Relaxed point defects in As2Ga4O9 (P2/m)

Each is one defect in a periodic cell, named by the atoms that it adds and removes. Nearby atoms may have rearranged, and its site needn't be the most stable one. Unless it was free, the lattice is the bulk crystal's, which may come from another functional.

N in place of one O atom (As16Ga32NO71, charge +1, atomic moments summing to 1.3 μB), loosely relaxed in HSE06:
120
Lattice="0 -11.5832 0 -0.1534 -5.7916 11.0275 -11.3798 -5.7916 -0.004" pbc="T T T"
As -9.453 -11.583 0.003
O -0.001 -8.687 -0.001
O -5.69 -5.791 -0.003
As -1.915 -5.794 0
As -7.65 -14.481 0.094
As -7.65 -8.686 0.094
O -2.868 -13.019 0.691
O -2.866 -10.151 0.692
O -2.854 -7.225 0.694
O -2.852 -4.361 0.694
O -8.752 -14.476 1.474
O -8.491 -11.585 1.464
O -8.752 -8.694 1.475
O -8.501 -5.793 1.464
Ga -11.371 -14.439 1.83
Ga -5.769 -11.585 1.767
Ga -11.371 -8.73 1.83
Ga -5.751 -5.793 1.77
O -4.277 -14.489 2.413
O -4.276 -8.68 2.413
O -6.594 -15.827 2.486
O -6.596 -13.147 2.473
O -6.595 -10.022 2.472
O -6.594 -7.343 2.486
Ga -2.924 -13.03 2.71
O -4.206 -11.584 2.744
O -1.656 -11.583 2.722
Ga -2.923 -10.137 2.711
O -1.659 -8.691 2.733
Ga -2.891 -7.222 2.719
O -4.191 -5.792 2.746
Ga -2.892 -4.361 2.72
O -1.659 -2.891 2.733
O -10.551 -15.896 2.754
Ga -8.614 -15.937 2.796
O -10.561 -13.029 2.797
Ga -8.636 -13.015 2.807
Ga -8.635 -10.155 2.807
O -10.559 -10.139 2.796
O -10.551 -7.273 2.753
Ga -8.614 -7.233 2.797
O -1.622 -5.791 2.761
Ga -11.372 -17.376 3.445
As -5.778 -14.48 3.396
As -5.778 -8.69 3.397
Ga -11.384 -11.584 3.696
O -8.538 -17.376 4.036
O -8.457 -11.585 4.028
O -8.378 -14.483 4.078
O -8.378 -8.688 4.078
O -3.167 -13.133 4.672
O -3.165 -10.033 4.673
O -3.185 -7.355 4.674
O -3.186 -4.226 4.675
As -2.222 -14.484 5.413
Ga -3.996 -11.583 5.415
As -2.222 -8.679 5.414
Ga -4.007 -5.792 5.403
O -5.757 -11.579 5.549
N -0.076 -11.585 5.512
O -5.777 -5.794 5.47
O -0.077 -5.793 5.513
Ga -7.538 -17.378 5.605
As -9.312 -14.476 5.608
Ga -7.526 -11.585 5.619
As -9.311 -8.698 5.607
O -8.368 -18.927 6.348
O -8.368 -15.828 6.349
O -8.348 -13.15 6.346
O -8.349 -10.022 6.347
O -3.156 -14.477 6.943
O -3.156 -8.69 6.943
O -2.998 -11.584 6.985
O -3.076 -5.792 6.993
Ga -0.149 -5.793 7.326
As -5.756 -14.48 7.625
Ga -0.162 -11.585 7.575
As -5.755 -8.686 7.626
Ga -2.898 -15.945 8.213
O -0.974 -15.931 8.225
Ga -2.92 -13.023 8.225
Ga -2.919 -10.144 8.224
Ga -2.899 -7.222 8.214
O -0.975 -7.237 8.226
O -9.875 -20.269 8.288
Ga -8.611 -18.824 8.31
O -9.878 -17.377 8.299
O -7.329 -17.377 8.275
Ga -8.61 -15.93 8.311
O -9.875 -14.486 8.288
O -0.983 -13.065 8.266
Ga -8.642 -13.016 8.301
O -9.912 -11.586 8.261
O -7.343 -11.585 8.275
Ga -8.643 -10.154 8.301
O -0.982 -10.103 8.264
O -4.938 -15.813 8.547
O -4.94 -13.133 8.537
O -4.94 -10.035 8.535
O -7.257 -14.471 8.608
O -7.257 -8.697 8.608
O -4.939 -7.355 8.55
Ga -0.163 -14.521 9.191
Ga -0.163 -8.648 9.191
Ga -5.765 -17.375 9.253
Ga -5.784 -11.584 9.252
O -2.781 -14.484 9.546
O -2.781 -8.684 9.546
O -3.044 -17.375 9.557
O -3.03 -11.583 9.557
O -8.668 -18.809 10.329
O -8.666 -15.942 10.329
O -8.681 -13.016 10.328
O -8.681 -10.152 10.327
As -3.883 -14.479 10.927
As -3.884 -8.693 10.926
O -5.844 -17.374 11.024
As -2.082 -17.377 11.018
As -9.617 -11.583 11.023
O -0.154 -8.693 11.026

N in place of one O atom (As16Ga32NO71, atomic moments summing to 0.6 μB), loosely relaxed in HSE06:
120
Lattice="0 -11.5832 0 -0.1534 -5.7916 11.0275 -11.3798 -5.7916 -0.004" pbc="T T T"
As -1.906 -11.575 0.014
As -1.909 -5.784 0.003
O -0.001 -2.905 0.001
As -7.648 -14.467 0.074
As -7.65 -8.679 0.074
O -2.853 -13.009 0.704
O -2.855 -10.143 0.706
O -2.844 -7.22 0.706
O -2.844 -4.349 0.707
O -8.505 -11.573 1.448
O -8.479 -5.783 1.441
O -8.747 -14.463 1.458
O -8.749 -8.685 1.459
Ga -11.362 -14.468 1.839
Ga -5.753 -11.574 1.772
Ga -11.362 -8.691 1.842
Ga -5.751 -5.784 1.771
O -4.264 -14.467 2.427
O -4.265 -8.676 2.427
O -6.589 -15.806 2.466
O -6.591 -13.131 2.471
O -6.589 -10.014 2.462
O -6.59 -7.338 2.476
O -10.554 -15.931 2.724
Ga -2.896 -13.008 2.734
O -1.633 -11.573 2.745
Ga -2.898 -10.136 2.738
O -1.653 -8.678 2.747
O -10.552 -7.232 2.736
Ga -2.889 -7.213 2.739
O -4.19 -5.781 2.747
Ga -2.891 -4.347 2.74
O -1.653 -2.885 2.748
Ga -8.636 -15.93 2.783
O -10.561 -13.028 2.793
Ga -8.638 -13.005 2.791
O -4.195 -11.572 2.753
O -10.562 -10.128 2.796
Ga -8.641 -10.14 2.793
Ga -8.633 -7.216 2.783
O -1.625 -5.781 2.787
As -5.78 -14.469 3.391
As -5.78 -8.68 3.391
Ga -11.377 -17.372 3.623
Ga -11.378 -11.579 3.695
O -8.486 -17.364 4.01
O -8.458 -11.572 4.011
O -8.384 -14.474 4.058
O -8.381 -8.674 4.06
O -3.165 -13.128 4.688
O -3.173 -10.015 4.689
O -3.188 -7.346 4.688
O -3.193 -4.214 4.688
As -2.208 -14.472 5.429
Ga -3.99 -11.573 5.427
As -2.207 -8.673 5.429
Ga -3.999 -5.781 5.418
N -11.448 -17.369 5.508
O -11.45 -11.589 5.509
O -5.757 -11.58 5.521
O -5.77 -5.792 5.501
Ga -7.538 -17.365 5.594
As -9.321 -14.467 5.591
Ga -7.529 -11.574 5.604
As -9.32 -8.682 5.591
O -8.361 -18.921 6.332
O -8.356 -15.809 6.333
O -8.34 -13.139 6.334
O -8.335 -10.006 6.334
O -3.146 -14.466 6.961
O -3.039 -11.574 7.01
O -3.143 -8.682 6.963
O -3.068 -5.782 7.009
Ga -0.148 -5.789 7.327
Ga -0.15 -11.582 7.397
As -5.747 -14.471 7.629
As -5.747 -8.676 7.63
Ga -2.885 -15.933 8.228
O -0.964 -15.92 8.226
Ga -2.895 -13.008 8.239
O -9.902 -11.575 8.236
Ga -2.889 -10.139 8.237
Ga -2.889 -7.214 8.23
O -0.966 -7.237 8.228
O -9.874 -20.262 8.276
Ga -8.631 -18.801 8.286
O -9.894 -17.368 8.275
O -7.333 -17.364 8.269
Ga -8.632 -15.93 8.283
O -9.875 -14.471 8.276
Ga -8.638 -13.006 8.282
O -0.975 -13.024 8.285
O -7.337 -11.572 8.275
Ga -8.638 -10.14 8.282
O -0.972 -10.139 8.293
O -4.937 -13.129 8.547
O -4.938 -15.805 8.559
O -7.263 -14.467 8.595
O -4.939 -10.014 8.553
O -7.263 -8.675 8.595
O -4.936 -7.338 8.552
Ga -5.775 -17.364 9.248
Ga -0.167 -14.483 9.181
Ga -5.776 -11.573 9.25
Ga -0.167 -8.677 9.183
O -3.02 -17.364 9.573
O -2.778 -14.476 9.562
O -3.046 -11.575 9.58
O -2.778 -8.672 9.562
O -8.674 -18.797 10.318
O -8.674 -15.933 10.316
O -8.684 -13.009 10.316
O -8.681 -10.139 10.314
As -3.879 -14.473 10.946
As -3.879 -8.68 10.945
As -9.622 -17.364 11.009
O -5.836 -17.381 11.024
O -0.155 -14.485 11.026
As -9.617 -11.572 11.019
O -5.837 -11.592 11.024

N in place of one O atom (As16Ga32NO71, charge -1), relaxed in HSE06:
120
Lattice="0 -11.5832 0 -0.1534 -5.7916 11.0275 -11.3798 -5.7916 -0.004" pbc="T T T"
O -5.682 -11.632 -0.003
As -1.897 -11.584 0.026
O -5.683 -5.827 -0.001
As -1.902 -5.79 0.006
O 0.001 -2.847 0.023
As -7.646 -14.471 0.077
As -7.66 -8.675 0.083
O -2.859 -13.013 0.704
O -2.852 -10.144 0.694
O -2.838 -7.224 0.711
O -2.844 -4.353 0.706
O -8.522 -11.584 1.448
O -8.481 -5.802 1.434
O -8.748 -14.464 1.454
O -8.766 -8.682 1.466
Ga -11.364 -14.481 1.822
Ga -5.758 -11.585 1.773
Ga -5.76 -5.797 1.773
Ga -11.36 -8.657 1.867
O -6.59 -15.805 2.436
O -4.266 -14.471 2.427
O -6.597 -10.024 2.449
O -4.266 -8.687 2.417
O -6.6 -13.137 2.481
O -6.59 -7.357 2.464
O -10.568 -15.961 2.65
Ga -2.888 -13.003 2.738
O -4.202 -11.578 2.748
O -1.628 -11.582 2.708
Ga -2.886 -10.153 2.733
O -1.654 -8.686 2.738
O -4.196 -5.79 2.749
Ga -2.896 -4.354 2.74
Ga -8.669 -15.944 2.774
O -10.577 -13.034 2.79
Ga -8.656 -13.02 2.8
O -10.571 -10.127 2.798
Ga -8.652 -10.15 2.789
O -10.57 -7.22 2.799
Ga -8.665 -7.218 2.799
Ga -2.892 -7.226 2.755
O -1.631 -5.787 2.789
O -1.661 -2.891 2.754
As -5.786 -14.486 3.382
As -5.781 -8.691 3.38
Ga -11.384 -11.581 3.694
Ga -11.404 -17.326 3.756
O -8.416 -17.365 3.987
O -8.473 -11.582 4.01
O -8.43 -14.499 4.057
O -8.382 -8.686 4.06
O -3.191 -13.139 4.688
O -3.195 -10.016 4.678
O -3.173 -7.364 4.693
O -3.186 -4.225 4.69
As -2.213 -14.469 5.425
Ga -3.994 -11.571 5.426
As -2.161 -8.727 5.42
Ga -3.985 -5.808 5.417
O -5.756 -17.374 5.522
O -11.449 -11.569 5.51
O -5.769 -11.584 5.5
N -0.079 -11.145 5.513
Ga -7.531 -17.363 5.596
As -9.367 -14.519 5.603
Ga -7.541 -11.601 5.605
As -9.311 -8.681 5.598
O -8.335 -18.932 6.334
O -8.336 -15.809 6.346
O -8.352 -13.157 6.331
O -8.337 -10.019 6.334
O -3.144 -14.477 6.962
O -3.112 -11.575 7.037
O -3.097 -8.709 6.966
O -3.052 -5.791 7.012
Ga -0.123 -11.536 7.266
Ga -0.142 -5.79 7.33
As -5.747 -14.483 7.644
As -5.738 -8.697 7.638
Ga -2.874 -15.942 8.232
O -0.954 -15.918 8.224
Ga -2.862 -13.01 8.224
O -0.957 -13.013 8.222
O -9.894 -11.58 8.236
Ga -2.856 -10.153 8.248
Ga -2.871 -7.228 8.223
O -0.95 -7.241 8.234
O -9.864 -20.27 8.27
Ga -8.636 -18.798 8.283
O -9.899 -17.378 8.315
O -7.324 -17.37 8.274
Ga -8.643 -15.947 8.29
O -9.873 -14.48 8.285
Ga -8.634 -13.019 8.268
O -7.329 -11.584 8.276
Ga -8.629 -10.147 8.283
O -0.958 -10.169 8.37
O -4.925 -7.346 8.54
O -4.928 -15.816 8.571
O -7.261 -14.479 8.608
O -4.936 -13.149 8.562
O -4.935 -10.015 8.587
O -7.257 -8.681 8.594
Ga -5.767 -17.377 9.249
Ga -0.166 -14.449 9.155
Ga -0.164 -8.689 9.2
Ga -5.766 -11.589 9.252
O -3.004 -17.374 9.574
O -2.76 -14.474 9.556
O -3.042 -11.593 9.588
O -2.778 -8.671 9.569
O -8.667 -18.804 10.318
O -8.674 -15.935 10.327
O -8.691 -13.015 10.312
O -8.68 -10.144 10.317
As -3.867 -14.467 10.938
As -3.88 -8.681 10.946
As -9.629 -17.375 10.997
O -0.156 -14.425 11.004
As -9.625 -11.579 11.018
